Relaxed structures: amorphous SiO2/HfO2 with an oxide layer of 75% Ho and 25% Sc

Each slab has the added oxide between SiO2 below and HfO2 above. Learned potentials melted, quenched and relaxed it. DFT then relaxed only its middle, for up to 12 steps.

A slab (Hf24Ho6O108Sc2Si24), relaxed in r2SCAN:
164
Lattice="10.5 0 0 0 10.5 0 0 0 29" pbc="T T F"
O 8.038 7.598 5.209
O 9.515 9.741 5.232
O 1.297 8.131 5.295
O 1.614 5.299 5.412
O 1.598 0.231 5.459
O 8.597 4.931 5.595
O 2.584 2.646 5.709
O 6.602 9.758 5.688
Si 8.099 9.102 5.839
Si 0.568 9.525 5.793
Si 1.216 6.733 6.136
O 4.185 0.449 6.17
O 0.085 3.268 6.207
Si 1.607 3.85 6.217
Si 8.619 6.443 6.173
Si 2.69 1.112 6.292
O 10.165 6.702 6.575
Si 9.147 3.828 6.671
O 7.977 2.748 6.837
Si 5.559 10.349 6.828
O 0.426 9.484 7.419
O 7.773 6.522 7.546
O 2.138 6.81 7.471
O 8.351 9.051 7.451
O 6.371 1.012 7.575
O 2.039 4.202 7.735
O 2.243 1.185 7.861
O 9.152 0.88 8.037
Si 7.746 1.691 8.032
O 5.19 9.317 8.06
O 9.245 4.48 8.179
Si 9.56 9.828 8.207
Si 2.451 5.575 8.483
Si 8.066 5.465 8.727
O 4.051 5.562 8.729
O 6.657 4.666 8.806
Si 2.481 0.89 9.404
O 4.096 0.759 9.545
O 7.635 2.166 9.598
Si 5.255 4.965 9.609
Si 5.08 9.942 9.575
O 9.508 9.066 9.668
O 1.651 5.564 9.88
O 8.712 6.33 9.934
O 1.889 2.204 10.14
O 4.723 3.632 10.224
O 7.067 8.213 10.239
O 6.307 0.107 10.414
O 4.559 8.643 10.4
O 2.031 10.203 10.448
Si 8.655 7.892 10.503
O 5.556 6.115 10.742
Si 7.177 1.403 10.943
Si 5.744 7.678 10.966
Si 1.513 5.358 11.477
Si 1.13 2.469 11.579
Ho 4.018 2.431 11.697
O 10.09 2.521 11.712
O 6.175 2.193 11.986
O 2.031 3.816 11.966
O 0.048 5.39 12.026
Si 2.534 10.31 12.037
O 8.106 0.728 12.094
O 2.467 6.49 12.123
O 8.915 7.834 12.072
O 4.097 0.157 12.311
O 1.874 1.297 12.533
O 5.813 8.019 12.582
O 1.998 9.045 12.82
Ho 6.192 0.039 13.177
Sc 8.997 2.328 13.403
Ho 9.184 6.097 13.362
Si 2.27 7.525 13.357
O 8.065 4.105 13.483
O 5.564 5.515 13.55
O 4.261 2.9 13.736
Si 5.25 7.039 13.825
Hf 6.108 3.654 14.034
O 3.724 7.487 14.077
O 1.04 7.172 14.311
O 7.058 1.718 14.506
O 10.437 2.336 14.768
Ho 2.33 2.695 15.029
O 6.147 7.511 15.074
O 2.256 4.754 15.331
O 5.966 10.043 15.327
O 9.607 5.86 15.479
O 5.867 3.522 16.003
O 3.96 1.41 16.13
Hf 1.072 6.056 16.077
Si 5.724 8.641 16.173
Hf 5.973 1.445 16.301
O 4.193 8.565 16.616
Ho 9.952 2.411 16.919
O 1.614 2.377 17.122
Sc 8.674 5.685 17.234
O 0.386 4.672 17.425
O 6.765 8.513 17.405
O 6.695 6.015 17.522
O 8.151 3.667 17.597
O 7.24 0.502 17.679
O 1.613 7.294 17.72
O 9.374 7.593 17.734
O 9.91 0.353 17.813
O 2.063 10.348 17.919
Hf 3.292 1.535 18.067
Ho 5.524 4.25 18.117
O 5.346 2.041 18.244
Hf 8.593 9.378 18.18
Hf 3.185 8.584 18.346
O 3.407 3.72 18.388
O 4.392 10.299 18.915
Hf 1.494 3.856 18.982
O 4.529 7.211 19.021
O 10.198 2.724 19.213
Hf 6.401 7.164 19.157
O 9.376 5.617 19.325
Hf 0.751 0.15 19.385
Hf 6.171 0.514 19.435
Hf 0.254 7.172 19.398
Hf 8.549 3.761 19.577
O 9.876 9.096 19.708
O 2.001 1.84 19.806
O 7.119 9.133 19.802
O 6.805 5.281 19.917
O 1.551 5.615 19.928
O 1.812 8.878 19.936
O 7.235 2.155 19.999
O 3.362 0.276 21.598
O 8.612 0.275 21.602
O 3.359 3.775 21.6
O 8.611 3.775 21.604
O 3.362 7.275 21.597
O 8.613 7.274 21.602
O 0.833 0.275 21.79
O 6.084 0.275 21.794
O 0.832 3.776 21.795
O 6.082 3.773 21.794
O 0.833 7.276 21.794
O 6.086 7.274 21.793
Hf 1.948 2.027 22.081
Hf 7.199 2.026 22.087
Hf 1.947 5.527 22.081
Hf 7.198 5.523 22.085
Hf 1.949 9.025 22.079
Hf 7.2 9.025 22.084
Hf 4.612 0.274 23.184
Hf 9.865 0.274 23.185
Hf 4.611 3.773 23.185
Hf 9.862 3.774 23.188
Hf 4.612 7.274 23.181
Hf 9.863 7.275 23.187
O 0.51 2.023 23.608
O 3.316 2.027 23.556
O 5.759 2.024 23.611
O 8.568 2.027 23.561
O 0.509 5.525 23.609
O 3.315 5.53 23.555
O 5.757 5.523 23.607
O 8.566 5.526 23.56
O 0.51 9.025 23.607
O 3.317 9.028 23.554
O 5.759 9.023 23.607
O 8.568 9.028 23.559

A slab (Hf24Ho6O108Sc2Si24), relaxed in r2SCAN:
164
Lattice="10.5 0 0 0 10.5 0 0 0 29" pbc="T T F"
O 3.55 8.438 5.249
O 6.117 7.909 5.31
O 0.806 8.001 5.443
O 8.722 7.001 5.481
O 2.307 5.9 5.69
O 5.354 0.035 5.908
Si 2.321 7.546 5.871
Si 4.986 8.916 5.935
O 6.654 5.325 5.951
Si 7.18 6.887 6.041
O 6.625 2.439 6.313
Si 10.06 7.42 6.347
Si 6.469 0.862 6.833
O 7.717 10.283 6.777
O 0.992 3.598 6.884
Si 6.401 3.985 6.894
Si 1.484 5.181 6.938
O 0.138 6.085 7.108
O 9.618 8.591 7.399
O 4.889 4.062 7.463
O 7.299 7.582 7.527
O 2.421 7.739 7.486
O 4.834 8.659 7.542
Si 8.091 9.01 7.764
O 7.447 4.266 8.093
Si 1.266 2.675 8.219
O 2.571 5.163 8.164
O 0.709 1.144 8.331
Si 3.432 8.661 8.336
O 2.777 10.134 8.329
O 2.889 2.609 8.41
O 6.251 1.048 8.458
Si 3.678 4.028 8.53
Si 1.48 0.03 9.244
O 8.304 9.518 9.312
O 0.764 3.519 9.498
Si 7.7 4.139 9.676
O 0.414 9.383 9.675
O 3.511 8.104 9.824
O 7.817 2.5 9.938
Si 6.607 1.441 9.985
O 9.107 4.909 9.969
O 3.982 4.35 10.066
O 6.575 4.838 10.523
Si 9.488 9.48 10.473
O 5.362 2.249 10.582
Si 10.375 4.186 10.644
O 2.023 0.568 10.67
O 6.784 0.175 11.03
Si 4.453 3.358 11.252
Si 3.692 7.959 11.418
O 9.669 0.316 11.487
O 9.747 2.985 11.491
O 9.125 8.312 11.531
O 5.32 8.41 11.612
O 3.078 2.569 11.749
O 0.64 5.177 11.667
O 4.415 0.289 11.93
Si 2.96 0.935 11.908
O 3.725 6.432 11.883
Si 5.752 9.936 12.06
Ho 5.944 6.009 12.162
O 2.648 8.774 12.287
Si 9.729 1.714 12.407
O 4.74 4.217 12.57
Ho 2.475 4.948 12.887
Ho 9.878 6.802 12.905
O 7.948 5.425 13.159
O 2.452 0.647 13.43
O 8.537 1.442 13.418
O 0.45 2.103 13.467
O 6.391 9.87 13.558
Sc 8.625 9.888 13.551
O 1.478 6.651 13.752
O 0.025 9.059 13.812
O 5.792 6.994 14.09
Hf 1.903 8.573 14.213
Si 1.804 1.838 14.348
O 8.456 7.729 14.44
O 2.746 3.155 14.479
Si 7.782 4.487 14.505
O 6.483 3.571 14.687
O 9.221 3.933 14.892
Si 7.059 7.08 15.02
O 3.694 9.226 15.098
O 8.688 10.442 15.424
Hf 5.462 9.743 15.534
O 1.291 1.207 15.723
Ho 9.535 2.007 15.686
O 7.41 5.641 15.727
Ho 4.72 3.01 15.79
O 5.734 1.161 16.061
O 1.106 8.099 16.077
O 6.712 8.184 16.18
Ho 9.521 8.7 16.305
O 3.179 2.562 17.479
O 0.187 2.677 17.488
O 8.137 2.717 17.515
O 3.141 6.906 17.665
O 8.571 6.871 17.699
O 5.651 9.79 17.698
O 0.309 10.107 17.663
O 5.589 3.544 17.807
Sc 7.188 4.811 17.763
O 2.945 10.095 17.799
Hf 1.593 1.29 17.92
Hf 1.879 8.4 17.893
O 8.169 9.896 17.917
Hf 6.909 1.123 17.994
O 5.939 6.278 18.304
Hf 6.892 8.143 18.341
O 0.246 8.061 19.091
Hf 4.144 2.958 19.182
Hf 9.614 3.017 19.166
O 5.469 1.291 19.339
O 0.146 4.762 19.253
Hf 4.183 6.623 19.28
Hf 4.286 10.04 19.323
Hf 9.615 6.403 19.374
Hf 9.619 10.068 19.355
O 0.259 1.291 19.582
O 8.107 4.729 19.598
O 8.192 1.231 19.701
O 2.929 1.303 19.747
O 3.422 4.77 19.717
O 5.426 8.332 19.698
O 2.921 8.347 19.796
O 8.247 8.264 19.865
O 4.125 3.031 21.433
O 9.374 3.028 21.431
O 4.126 6.52 21.431
O 9.375 6.525 21.431
O 4.129 10.021 21.427
O 9.381 10.023 21.431
O 1.595 3.024 21.622
O 6.846 3.025 21.625
O 1.597 6.523 21.622
O 6.847 6.523 21.628
O 1.601 10.024 21.629
O 6.852 10.022 21.619
Hf 2.712 1.275 21.912
Hf 7.964 1.275 21.907
Hf 2.716 4.774 21.914
Hf 7.965 4.774 21.913
Hf 2.716 8.272 21.909
Hf 7.967 8.273 21.913
Hf 0.127 3.024 23.016
Hf 5.378 3.024 23.018
Hf 0.129 6.523 23.017
Hf 5.378 6.522 23.019
Hf 0.128 10.023 23.018
Hf 5.38 10.021 23.011
O 1.272 1.275 23.441
O 4.081 1.276 23.383
O 6.522 1.271 23.432
O 9.329 1.277 23.384
O 1.276 4.771 23.439
O 4.082 4.781 23.392
O 6.526 4.77 23.443
O 9.333 4.781 23.389
O 1.277 8.271 23.439
O 4.085 8.274 23.381
O 6.527 8.275 23.44
O 9.335 8.276 23.388

A slab (Hf24Ho6O108Sc2Si24), relaxed in r2SCAN:
164
Lattice="10.5 0 0 0 10.5 0 0 0 29" pbc="T T F"
O 10.174 3.996 5.194
O 0.719 6.55 5.262
O 10.313 9.225 5.355
O 7.575 3.194 5.496
O 9.475 1.37 5.585
O 2.319 4.42 5.572
O 6.128 1.006 5.672
O 4.923 3.544 5.847
Si 0.816 5 5.826
Si 9.132 2.937 5.902
Si 0.765 8.012 5.965
O 2.261 8.677 6.026
O 4.152 6.164 6.115
Si 10.264 0.127 6.239
Si 6.217 2.586 6.173
O 5.412 8.695 6.248
Si 3.755 4.588 6.345
O 3.888 0.28 6.425
O 1.303 0.606 6.455
Si 5.433 10.312 6.566
Si 2.505 10.096 6.828
Si 4.936 7.294 6.991
O 0.504 5.069 7.424
O 6.242 6.45 7.438
O 9.269 3.171 7.506
O 0.287 7.834 7.51
O 9.679 10.195 7.702
O 6.409 2.52 7.798
O 3.454 4.271 7.909
O 8.171 8.088 7.859
O 6.099 10.469 8.049
Si 9.75 4.507 8.292
O 4.032 7.667 8.295
Si 9.619 8.668 8.26
O 8.523 5.543 8.418
Si 7.463 6.754 8.431
O 2.544 9.824 8.42
Si 6.594 1.3 8.859
Si 3.337 8.746 9.343
O 8.086 1.083 9.55
Si 3.025 4.199 9.479
O 10.074 4.093 9.794
O 9.857 8.356 9.805
O 2.165 5.45 9.909
O 6.858 7.125 9.898
O 1.982 2.952 10.036
O 5.649 1.662 10.106
O 4.466 4.139 10.256
O 2.435 8.065 10.428
O 4.296 9.658 10.363
Si 0.545 3.269 10.757
Si 8.767 1.004 11.035
O 10.122 1.949 11.249
Si 9.641 8.441 11.385
Si 6.998 6.79 11.471
O 6.623 5.208 11.588
O 9.237 10.034 11.556
Si 5.931 1.711 11.672
Si 5.1 4.547 11.704
Ho 2.252 6.451 11.69
O 8.459 7.402 11.898
Si 3.729 10.02 11.855
O 7.512 1.426 12.034
O 0.69 4.257 12.081
O 2.318 0.186 12.15
O 0.415 7.88 12.196
O 5.006 0.563 12.37
O 5.478 3.078 12.387
O 4.056 5.446 12.492
O 6.002 7.459 12.545
O 3.868 8.791 12.965
Si 0.622 4.477 13.719
Si 5.179 8.152 13.741
Ho 1.007 0.615 13.802
O 1.727 5.684 13.978
O 1.043 3.036 14.337
O 9.782 5.225 14.298
Ho 0.249 7.563 14.339
O 6.143 9.373 14.253
O 9.937 9.638 14.281
Sc 5.296 0.624 14.503
O 3.461 0.894 14.727
O 4.597 7.363 15.069
Sc 3.083 6.076 15.593
Ho 8.16 9.42 15.586
Ho 2.687 2.51 15.776
Ho 8.189 5.748 15.82
O 1.081 0.829 15.944
O 3.894 4.263 15.932
O 1.702 7.586 15.924
O 6.996 7.554 15.935
O 6.727 4.268 16.131
O 9.533 7.625 16.105
O 6.388 0.604 16.187
Hf 5.52 7.704 17.228
O 9.148 10.102 17.427
Hf 5.373 4.317 17.471
O 1.604 5.577 17.489
O 4.16 6.172 17.487
Hf 0.509 7.419 17.522
O 4.14 9.375 17.612
O 4.503 2.285 17.668
O 1.734 2.629 17.711
O 9.454 5.548 17.679
Hf 0.436 0.72 17.763
O 9.668 2.49 17.779
Hf 5.503 0.416 17.974
O 1.113 9.288 17.962
O 6.563 6.24 18.211
Hf 0.437 4.098 18.268
O 6.626 9.065 18.262
O 7.096 3.887 18.885
O 7.089 0.858 19.132
Hf 8.158 5.729 19.238
Hf 2.805 9.268 19.21
Hf 8.35 9.573 19.172
O 1.913 0.695 19.266
Hf 3.1 2.401 19.266
Hf 8.329 2.396 19.275
Hf 3.021 5.918 19.251
O 1.692 7.431 19.338
O 9.155 7.653 19.435
O 4.351 4.215 19.553
O 4.35 0.644 19.727
O 9.62 0.649 19.744
O 1.803 4.165 19.702
O 4.222 7.639 19.723
O 9.537 4.16 19.797
O 3.144 2.412 21.357
O 8.395 2.414 21.362
O 3.135 5.898 21.36
O 8.385 5.898 21.362
O 3.142 9.402 21.359
O 8.394 9.402 21.36
O 0.418 9.399 21.548
O 0.418 2.404 21.552
O 5.669 2.407 21.554
O 0.412 5.9 21.556
O 5.661 5.906 21.561
O 5.664 9.403 21.555
Hf 4.554 0.657 21.843
Hf 9.805 0.651 21.842
Hf 4.548 4.155 21.847
Hf 9.795 4.151 21.848
Hf 9.8 7.649 21.844
Hf 4.548 7.653 21.847
Hf 1.886 2.403 22.94
Hf 7.137 2.406 22.944
Hf 1.881 5.899 22.944
Hf 7.132 5.904 22.947
Hf 1.885 9.399 22.939
Hf 7.135 9.403 22.942
O 3.176 0.655 23.308
O 8.428 0.656 23.308
O 3.172 4.152 23.318
O 8.422 4.155 23.323
O 3.173 7.651 23.315
O 8.425 7.652 23.313
O 0.737 0.649 23.367
O 5.988 0.655 23.37
O 0.731 4.15 23.373
O 5.981 4.155 23.376
O 0.733 7.652 23.372
O 5.983 7.658 23.377

A slab (Hf24Ho6O108Sc2Si24), relaxed in r2SCAN:
164
Lattice="10.5 0 0 0 10.5 0 0 0 29" pbc="T T F"
O 3.506 0.895 5.205
O 6.03 0.002 5.332
O 8.492 1.073 5.433
O 0.724 1.404 5.356
O 3.828 8.836 5.644
Si 4.524 10.298 5.868
Si 2.151 1.126 6.088
Si 9.848 1.529 6.213
O 1.508 7.546 6.206
Si 7.138 0.727 6.278
O 4.62 3.964 6.317
O 7.426 4.479 6.261
O 1.972 4.996 6.414
O 9.909 5.659 6.496
O 9.697 3.078 6.619
Si 2.565 8.672 6.688
O 6.497 2.115 6.849
O 1.912 10.171 6.81
Si 6.124 3.7 6.92
Si 0.924 6.165 6.88
O 2.488 2.455 6.984
Si 3.104 3.962 6.985
Si 8.919 4.444 6.967
O 4.598 0.019 7.506
O 9.974 0.565 7.526
O 7.571 10.186 7.462
O 3.237 8.404 8.163
Si 8.942 10.105 8.344
O 3.309 4.565 8.45
O 0.801 6.593 8.449
O 6.092 4.233 8.464
O 8.658 4.427 8.586
O 9.435 8.549 8.578
Si 4.135 9.627 8.791
Si 0.146 7.794 9.319
Si 7.314 4.494 9.478
O 5.39 9.01 9.622
O 1.146 8.937 9.807
O 8.808 0.171 9.878
O 3.283 10.345 9.944
Si 2.932 4.405 10.021
O 7.379 5.999 10.12
O 2.811 2.839 10.447
O 1.498 5.054 10.436
O 7.141 3.376 10.626
O 9.962 7.116 10.603
O 4.048 5.185 10.892
Si 2.047 9.77 10.867
O 7.525 8.762 11.008
Si 8.649 6.312 11.097
Si 5.932 8.67 11.101
O 1.409 0.685 11.331
O 9.337 4.793 11.269
Si 8.627 9.944 11.345
Si 1.912 2.172 11.637
Si 0.449 4.676 11.613
O 5.362 7.288 11.693
O 0.592 3.081 11.896
O 2.404 8.785 12.097
O 9.893 9.399 12.101
O 5.687 1.92 12.226
Si 6.643 3.237 12.157
Si 4.821 5.809 12.164
O 5.453 9.742 12.322
O 7.836 0.438 12.404
O 5.933 4.665 12.579
O 8.312 6.779 12.563
Si 6.281 0.566 12.903
O 0.547 5.6 12.922
O 2.763 2.265 12.982
O 7.822 3.079 13.247
Ho 0.295 7.817 13.258
O 4.069 6.155 13.534
Ho 8.801 5.045 13.751
Ho 3.786 8.503 13.808
O 3.131 0.13 14.512
O 6.367 0.628 14.508
Si 3.076 1.763 14.468
Ho 8.651 1.654 14.795
O 1.924 8.302 14.832
O 4.419 2.522 14.941
O 9.687 6.884 14.87
O 10.264 0.207 15.079
O 9.806 3.567 15.195
O 7.313 5.516 15.319
Ho 4.803 5.04 15.52
O 1.856 2.048 15.557
O 2.538 4.948 15.719
O 4.683 7.471 15.856
Hf 1.385 10.301 15.985
Hf 0.983 3.816 16.222
Hf 5.481 1.361 16.363
O 7.392 2.216 16.486
Hf 8.738 6.32 16.456
Ho 2.28 6.99 16.628
O 3.778 0.473 17.112
O 5.166 3.477 17.113
O 0.281 5.662 17.104
O 0.827 8.595 17.057
O 6.323 10.057 17.056
Hf 5.772 8.26 17.391
O 7.737 7.656 17.5
O 0.77 0.403 17.897
O 7.853 5.034 17.888
O 3.983 5.613 17.877
O 0.826 3.402 18.186
Hf 7.197 3.15 18.288
O 3.966 8.489 18.329
O 5.66 1.676 18.674
Hf 4.14 3.561 18.862
O 8.513 1.949 19.015
O 1.852 7.11 19.03
Hf 0.55 8.882 18.976
Hf 4.059 0.133 19.074
Hf 0.575 5.383 19.16
O 5.936 7.058 19.223
O 9.753 7.124 19.153
Sc 7.585 0.227 19.258
Sc 0.924 1.689 19.307
O 2.952 1.953 19.275
Hf 7.885 6.367 19.377
Hf 3.891 6.754 19.46
O 5.837 4.212 19.72
O 9.337 9.736 19.722
O 2.535 4.68 19.779
O 9.313 4.687 19.845
O 2.248 9.802 19.793
O 5.818 9.794 19.803
O 0.613 0.579 21.385
O 4.108 0.577 21.389
O 7.611 0.578 21.391
O 0.614 5.828 21.381
O 4.099 5.829 21.381
O 7.604 5.827 21.377
O 0.613 3.301 21.584
O 4.111 3.301 21.582
O 7.615 3.302 21.579
O 0.607 8.553 21.577
O 4.106 8.552 21.582
O 7.608 8.552 21.574
Hf 2.361 4.419 21.87
Hf 5.861 4.418 21.863
Hf 9.364 4.416 21.866
Hf 2.357 9.669 21.87
Hf 5.858 9.669 21.873
Hf 9.359 9.669 21.869
Hf 0.613 1.83 22.973
Hf 4.112 1.832 22.973
Hf 7.614 1.835 22.973
Hf 0.607 7.083 22.966
Hf 4.104 7.08 22.967
Hf 7.606 7.082 22.962
O 2.36 0.538 23.345
O 5.861 0.539 23.346
O 9.366 0.539 23.343
O 2.358 5.789 23.343
O 5.854 5.788 23.332
O 9.357 5.791 23.333
O 2.364 2.981 23.4
O 5.865 2.981 23.392
O 9.362 2.982 23.399
O 2.353 8.232 23.396
O 5.859 8.229 23.395
O 9.354 8.231 23.393

A slab (Hf24Ho6O108Sc2Si24), relaxed in r2SCAN:
164
Lattice="10.5 0 0 0 10.5 0 0 0 29" pbc="T T F"
O 4.682 3.587 5.229
O 3.889 1.062 5.313
O 7.399 4.626 5.341
O 5.248 6.187 5.306
O 4.439 8.883 5.403
O 0.279 1.008 5.745
O 2.062 2.992 5.665
Si 5.783 4.693 5.724
O 9.86 3.636 5.917
Si 3.622 2.554 5.952
O 8.658 9.953 6.002
O 9.553 6.292 6.075
Si 5.192 7.603 6.101
Si 4.602 10.347 6.11
Si 0.587 2.57 6.237
Si 8.778 4.847 6.241
O 6.201 0.14 6.278
O 6.732 8.081 6.378
O 0.325 8.695 6.512
Si 10.162 10.208 6.543
Si 7.301 9.563 6.78
Si 10.303 7.266 7.166
O 5.727 4.439 7.316
O 4.367 7.405 7.471
O 3.867 2.398 7.571
O 4.069 10.345 7.655
O 8.222 4.952 7.788
O 1.017 6.368 7.782
O 0.714 2.523 7.853
O 10.142 0.188 8.097
O 9.318 7.638 8.41
O 7.586 9.566 8.383
Si 6.739 4.906 8.474
Si 4.22 1.172 8.597
Si 10.347 1.604 8.864
Si 4.479 6.776 8.944
O 8.828 2.19 9.034
O 3.212 5.753 9.145
O 5.966 6.174 9.093
Si 1.68 6.325 9.247
O 5.646 1.16 9.366
Si 8.432 8.547 9.425
O 6.798 3.815 9.635
O 3.09 1.113 9.748
O 1.753 7.77 9.994
O 0.72 5.329 10.053
O 4.337 7.93 10.074
Si 8.025 2.959 10.207
O 0.452 1.551 10.344
O 7.942 7.231 10.321
O 8.956 9.517 10.666
Si 6.071 0.946 10.932
O 9.073 3.956 10.909
Si 3.013 8.098 11.022
Si 3.233 0.701 11.308
O 7.303 1.949 11.251
Si 10.368 4.809 11.29
O 6.549 9.963 11.327
O 2.957 9.648 11.522
O 4.702 1.25 11.793
Si 8.157 6.707 11.846
Si 0.641 2.047 11.878
O 0.888 3.707 11.949
Si 8.002 9.625 12.041
O 9.801 6.132 12.125
O 2.215 1.607 12.19
O 2.964 7.083 12.232
O 7.251 5.603 12.466
O 7.979 8.095 12.687
O 10.104 1.639 12.938
Ho 3.068 3.685 13.092
O 8.162 10.427 13.396
O 4.561 5.05 13.548
O 1.785 5.129 14.04
Sc 0.342 6.727 14.17
Hf 3.583 6.761 14.195
Ho 6.464 5.51 14.444
O 5.36 7.562 14.401
O 1.862 7.848 14.676
Ho 9.157 1.474 14.896
O 9.63 8.138 14.881
O 3.011 2.881 14.966
O 8.177 4.16 15.064
Ho 7.548 8.782 15.062
O 10.477 3.25 15.764
O 0.27 0.565 15.853
Hf 1.88 4.112 15.917
O 10.48 5.707 15.933
O 7.593 0.287 16.006
Si 9.41 4.449 16.044
O 3.44 5.736 16.005
O 7.24 6.781 16.083
Ho 0.7 9.004 16.167
O 5.633 2.349 17.608
O 1.926 2.378 17.576
O 8.898 4.626 17.61
O 8.973 1.964 17.737
O 1.864 7.513 17.707
O 9.597 9.743 17.693
O 1.99 10.165 17.72
O 5.504 10.158 17.698
Hf 7.133 1.001 17.877
Ho 3.763 1.101 17.887
O 1.931 4.894 17.861
O 5.495 5.261 17.882
Hf 0.293 1.004 17.968
Hf 3.599 6.152 17.987
Hf 7.388 6.209 17.989
O 9.146 7.211 18.027
Sc 0.331 6.284 18.337
O 3.99 7.821 19.037
O 7.011 7.776 19.144
Hf 5.545 3.66 19.261
Hf 9.122 8.782 19.328
Hf 2.048 8.908 19.313
Hf 8.972 3.437 19.372
Hf 1.977 3.531 19.385
Hf 5.517 9.099 19.365
O 0.257 2.418 19.536
O 7.213 2.462 19.545
O 3.796 2.565 19.474
O 7.371 10.276 19.64
O 7.381 4.985 19.736
O 3.677 5.071 19.748
O 0.38 7.758 19.748
O 0.215 4.921 19.808
O 0.357 10.299 19.775
O 3.753 10.281 19.784
O 2.038 3.873 21.44
O 5.536 3.873 21.439
O 9.032 3.875 21.442
O 2.047 9.123 21.436
O 5.548 9.123 21.44
O 9.043 9.125 21.436
O 2.04 1.153 21.63
O 5.541 1.151 21.637
O 9.04 1.155 21.633
O 2.041 6.402 21.634
O 5.543 6.402 21.636
O 9.042 6.403 21.635
Hf 0.29 0.04 21.915
Hf 3.79 0.038 21.919
Hf 7.291 0.038 21.923
Hf 0.29 5.289 21.922
Hf 3.791 5.289 21.92
Hf 7.29 5.288 21.924
Hf 2.038 2.624 23.023
Hf 5.537 2.626 23.025
Hf 9.037 2.625 23.026
Hf 2.044 7.877 23.021
Hf 5.545 7.876 23.026
Hf 9.044 7.876 23.023
O 0.29 1.477 23.447
O 3.785 1.481 23.445
O 0.283 3.92 23.396
O 3.786 3.923 23.397
O 7.281 3.92 23.4
O 0.294 6.73 23.45
O 3.793 6.732 23.445
O 0.293 9.172 23.389
O 3.795 9.174 23.397
O 7.296 9.172 23.399
O 7.289 1.478 23.451
O 7.295 6.728 23.451

A slab (Hf24Ho6O108Sc2Si24), relaxed in r2SCAN:
164
Lattice="10.5 0 0 0 10.5 0 0 0 29" pbc="T T F"
O 6.951 3.549 5.29
O 6.337 0.711 5.36
O 8.089 6.135 5.616
O 4.456 2.57 5.661
O 9.718 8.455 5.673
Si 6.037 2.273 5.802
O 7.079 8.586 5.842
O 1.895 8.942 5.824
O 0.237 0.528 5.967
Si 8.378 7.651 6.208
O 2.039 2.406 6.297
Si 7.242 4.876 6.263
Si 0.393 9.435 6.266
O 4.548 9.423 6.332
Si 6.135 9.835 6.282
O 3.613 6.975 6.352
O 5.799 5.492 6.656
Si 3.227 8.515 6.679
O 9.952 2.892 6.788
Si 0.662 1.818 6.873
Si 3.451 2.865 6.917
O 3.433 4.455 7.199
Si 4.321 5.8 7.222
O 6.229 2.314 7.399
O 8.01 4.345 7.607
O 8.595 7.397 7.795
O 6.647 10.227 7.779
O 0.296 9.447 7.879
Si 8.977 3.139 8.071
O 3.767 2.085 8.334
O 2.76 8.645 8.253
Si 6.831 1.205 8.4
O 0.946 1.65 8.484
O 8.358 1.677 8.502
O 4.397 6.359 8.719
Si 1.286 8.733 8.941
O 0.512 7.299 9.117
Si 9.354 7.534 9.232
O 9.862 3.428 9.464
O 6.081 1.362 9.78
Si 0.67 2.528 9.813
Si 3.452 2.703 9.776
O 2.002 3.448 9.955
O 9.076 8.986 9.973
O 4.591 3.816 10.11
Si 4.664 5.492 10.107
O 8.697 6.417 10.181
O 1.589 9.627 10.283
O 6.2 5.742 10.441
O 3.315 1.354 10.657
O 0.724 1.44 11.146
Si 2.117 0.382 11.155
Si 7.389 6.548 11.159
O 3.615 5.88 11.253
O 7.018 8.167 11.293
Si 8.222 9.274 11.36
O 7.815 0.337 11.625
Ho 6.405 2.077 11.678
O 7.714 5.98 12.583
O 2.737 10.374 12.562
O 8.139 2.883 12.729
O 9.122 9.042 12.697
Si 3.594 5.524 12.852
Ho 9.471 0.92 13.064
O 4.942 1.532 13.087
O 2.721 4.147 13.221
O 5.019 5.344 13.505
O 2.679 6.717 13.453
Si 3.72 0.627 13.678
Ho 8.576 7.267 14.023
Si 8.413 3.628 14.199
O 2.622 1.716 14.254
O 9.157 5.05 14.482
Si 2.824 3.288 14.585
O 9.543 2.52 14.652
O 2.234 8.897 14.818
O 10.227 0.073 14.869
Si 2.933 7.475 14.857
O 4.531 10.384 14.881
O 7 3.575 15.038
O 10.345 7.442 15.158
O 4.527 7.494 15.198
O 4.132 3.548 15.532
Ho 5.689 5.489 15.59
O 7.094 7.433 15.62
O 1.612 3.55 15.674
Ho 5.812 1.813 15.776
O 7.063 0.006 15.86
Ho 0.359 5.474 15.868
Hf 0.608 9.139 15.942
Sc 0.363 1.745 15.983
Hf 5.709 8.991 15.993
O 2.269 6.592 16.054
O 1.672 0.381 16.497
O 9.587 1.528 17.483
O 4.211 1.743 17.462
O 4.279 5.374 17.458
O 9.573 5.8 17.509
O 9.428 8.946 17.459
O 4.287 9.199 17.494
Hf 3.139 3.632 17.582
O 6.803 5.619 17.628
O 6.796 1.797 17.721
O 1.61 8.726 17.816
O 6.785 8.856 17.831
Hf 8.039 0.171 17.928
Hf 8.053 7.151 17.98
Hf 2.851 0.192 18.094
O 1.664 5.061 18.092
Sc 2.788 6.92 18.099
O 1.766 2.23 18.299
Hf 5.566 5.354 19.212
Hf 0.078 1.756 19.29
Hf 5.524 1.946 19.29
O 4.179 3.617 19.303
Hf 0.069 5.515 19.288
Hf 0.151 8.864 19.297
O 4.317 7.166 19.374
Hf 5.372 8.922 19.351
O 9.428 0.032 19.52
O 9.406 7.248 19.545
O 4.279 0.179 19.617
O 10.115 3.632 19.58
O 1.511 0.068 19.703
O 6.828 0.141 19.696
O 6.831 7.109 19.729
O 6.672 3.648 19.804
O 1.486 7.091 19.756
O 0.415 1.877 21.408
O 5.664 1.878 21.415
O 0.415 5.378 21.409
O 5.665 5.377 21.415
O 0.416 8.877 21.41
O 5.666 8.876 21.414
O 2.943 1.872 21.61
O 8.191 1.872 21.61
O 2.943 5.373 21.608
O 8.191 5.373 21.609
O 2.944 8.873 21.606
O 8.193 8.872 21.61
Hf 1.831 0.122 21.893
Hf 7.08 0.121 21.899
Hf 1.83 3.622 21.893
Hf 7.079 3.623 21.898
Hf 1.83 7.122 21.892
Hf 7.079 7.122 21.898
Hf 4.416 1.871 22.999
Hf 9.668 1.872 22.994
Hf 4.415 5.372 22.999
Hf 9.667 5.372 22.995
Hf 4.415 8.871 22.997
Hf 9.668 8.87 22.996
O 0.462 0.126 23.366
O 3.271 0.122 23.421
O 5.711 0.124 23.371
O 8.523 0.122 23.422
O 0.462 3.624 23.365
O 3.27 3.623 23.421
O 5.711 3.624 23.373
O 8.522 3.623 23.421
O 0.463 7.125 23.367
O 3.27 7.122 23.42
O 5.711 7.125 23.372
O 8.522 7.121 23.423
